Relaxed surfaces of Hf2Ta2CN3 (R-3m)

Miller indices refer to the conventional cell with roughly a = 3.2 Å, c = 31.0 Å. A slab's termination, or an adsorbate's site, needn't be the most stable one. Unless it was free, the lattice is the bulk crystal's, which may come from another functional.

A (01-18) slab (5 C, 10 Hf, 15 N and 10 Ta atoms), relaxed in r2SCAN:
40
Lattice="3.1731 0 0 0 12.6716 0 0 0 24.1052" pbc="T T F"
C 1.587 7.901 7.415
N 1.587 1.606 7.466
N 1.587 4.749 7.54
N 1.587 11.042 7.464
Hf 0 3.201 7.681
Ta 0 6.415 7.746
Hf 0 12.629 7.656
Ta 0 9.377 7.753
Hf 1.587 1.537 9.786
N 0 3.172 9.81
C 0 6.324 9.828
Ta 1.587 7.862 9.77
Hf 1.587 11.078 9.775
N 0 12.644 9.825
Ta 1.587 4.799 9.879
N 0 9.459 9.852
Ta 0 6.215 11.989
Hf 0 12.661 12.045
N 1.587 1.607 12.054
Ta 0 3.236 12.116
C 1.587 4.726 12.053
N 1.587 7.845 12.051
Hf 0 9.461 12.06
N 1.587 11.061 12.053
Ta 1.587 4.652 14.226
Ta 1.587 1.589 14.335
C 0 3.127 14.277
N 0 6.279 14.295
Hf 1.587 7.914 14.319
N 0 9.479 14.281
Hf 1.587 11.045 14.33
N 0 12.664 14.253
Ta 0 0.074 16.352
Ta 0 3.036 16.36
Hf 0 6.25 16.424
Hf 0 9.494 16.449
N 1.587 4.702 16.565
N 1.587 7.845 16.639
N 1.587 11.08 16.641
C 1.587 1.55 16.691

A (0 1 -1 11) slab (6 C, 12 Hf, 18 N and 12 Ta atoms), relaxed in r2SCAN with the first 18 atoms held:
48
Lattice="3.1731 0 0 1.5866 14.4359 0 0 0 26.5004" pbc="T T F"
N 1.587 8.502 11.129
Ta 3.173 10.129 11.436
C 1.587 11.609 11.599
Ta 3.173 13.089 11.762
N 3.173 0.28 12.069
Hf 1.587 1.877 12.346
N 3.173 3.432 12.583
Hf 1.587 4.987 12.82
N 3.173 6.584 13.097
Ta 1.587 8.211 13.404
C 3.173 9.691 13.567
Ta 1.587 11.17 13.73
N 3.173 12.798 14.036
Hf 1.587 14.394 14.314
N 1.587 1.514 14.551
Hf 3.173 3.069 14.787
N 1.587 4.666 15.065
Ta 3.173 6.293 15.372
C 3.174 1.102 7.537
Ta 3.174 14.098 7.663
Ta 1.588 2.507 8.1
N 3.173 4.152 8.059
Hf 1.587 5.673 8.496
N 3.173 7.303 8.576
Hf 1.587 8.837 9.019
N 3.174 10.368 9.112
Ta 1.586 11.918 9.458
C 3.173 13.484 9.642
Ta 3.174 0.592 9.848
N 1.587 2.197 10.158
Hf 3.173 3.818 10.368
N 1.587 5.35 10.634
Hf 3.173 6.884 10.86
C 1.587 7.796 15.527
Ta 3.173 9.305 15.705
N 1.587 10.874 16.025
Hf 3.173 12.458 16.22
N 1.587 14.054 16.581
Hf 1.587 1.307 16.981
N 3.173 2.83 17.049
Ta 1.587 4.488 17.121
Ta 1.587 7.365 17.577
C 3.173 5.866 17.691
N 3.173 8.938 18.047
Hf 1.587 10.456 18.103
N 3.173 11.963 18.49
Hf 1.587 13.658 18.672
N 1.587 0.488 18.873

A (01-15) slab (10 C, 20 Hf, 30 N and 20 Ta atoms), relaxed in r2SCAN:
80
Lattice="6.3463 0 0 1.5866 11.3068 0 0 0 27.5624" pbc="T T F"
N 4.757 2.508 7.547
Hf 3.202 1.182 7.882
Hf 6.314 1.183 7.882
N 3.172 10.926 8.126
N 6.344 10.956 8.12
C 3.171 7.909 8.604
C 6.345 7.929 8.62
Ta 1.599 9.418 8.69
Ta 4.745 9.411 8.688
Ta 1.581 6.565 9.219
Ta 4.76 6.561 9.23
Hf 4.759 3.438 9.369
N 3.168 4.925 9.386
N 6.348 4.931 9.387
Hf 1.585 3.436 9.637
N 3.182 1.798 9.913
N 6.334 1.8 9.912
Hf 1.583 0.223 10.353
Hf 4.76 0.232 10.361
N 1.576 9.933 10.685
N 4.766 9.93 10.678
Ta 3.162 8.346 10.938
Ta 6.353 8.337 10.943
C 1.591 6.828 11.288
C 4.753 6.86 11.291
Ta 3.193 5.362 11.674
Ta 6.327 5.362 11.662
N 4.759 3.758 11.831
N 1.586 3.772 11.861
Hf 3.182 2.204 12.116
Hf 6.335 2.204 12.117
N 4.76 0.65 12.588
N 1.586 0.663 12.58
Hf 1.592 10.377 12.813
Hf 4.754 10.378 12.813
N 3.17 8.81 13.21
N 6.349 8.818 13.209
Ta 1.577 7.191 13.434
Ta 4.772 7.193 13.428
C 3.173 5.741 13.781
C 6.346 5.741 13.781
Ta 1.575 4.289 14.134
Ta 4.769 4.291 14.128
N 3.176 2.672 14.353
N 6.344 2.664 14.353
Hf 1.592 1.104 14.75
Hf 4.754 1.105 14.75
N 1.586 10.832 14.975
N 4.76 10.819 14.982
Hf 3.164 9.279 15.446
Hf 6.357 9.279 15.445
N 1.587 7.724 15.732
N 4.76 7.71 15.701
Ta 3.153 6.12 15.888
Ta 6.366 6.121 15.901
C 1.593 4.623 16.271
C 4.755 4.654 16.274
Ta 3.184 3.137 16.625
Ta 6.34 3.146 16.619
N 4.771 1.549 16.878
N 1.58 1.553 16.885
Hf 1.587 11.251 17.201
Hf 4.764 11.259 17.21
N 3.164 9.684 17.649
N 6.358 9.683 17.651
Hf 4.761 8.046 17.925
N 3.179 6.558 18.176
N 6.344 6.551 18.176
Hf 1.588 8.044 18.193
Ta 1.586 4.921 18.332
Ta 4.765 4.917 18.343
Ta 1.601 2.071 18.874
Ta 4.748 2.064 18.872
C 6.348 3.554 18.942
C 3.175 3.573 18.958
N 6.349 0.526 19.442
N 3.174 0.557 19.436
Hf 3.144 10.3 19.681
Hf 6.379 10.299 19.68
N 1.589 8.975 20.015
